Relaxed crystal structures

Y4RuAs3 (Pm-3m), relaxed in r2SCAN:
{"group": "Pm-3m", "cell": {"a": 5.802}, "sites": [["Ru", "1a", 0, 0, 0], ["As", "3c", 0, 0.5, 0.5], ["Y", "1b", 0.5, 0.5, 0.5], ["Y", "3d", 0.5, 0, 0]]}
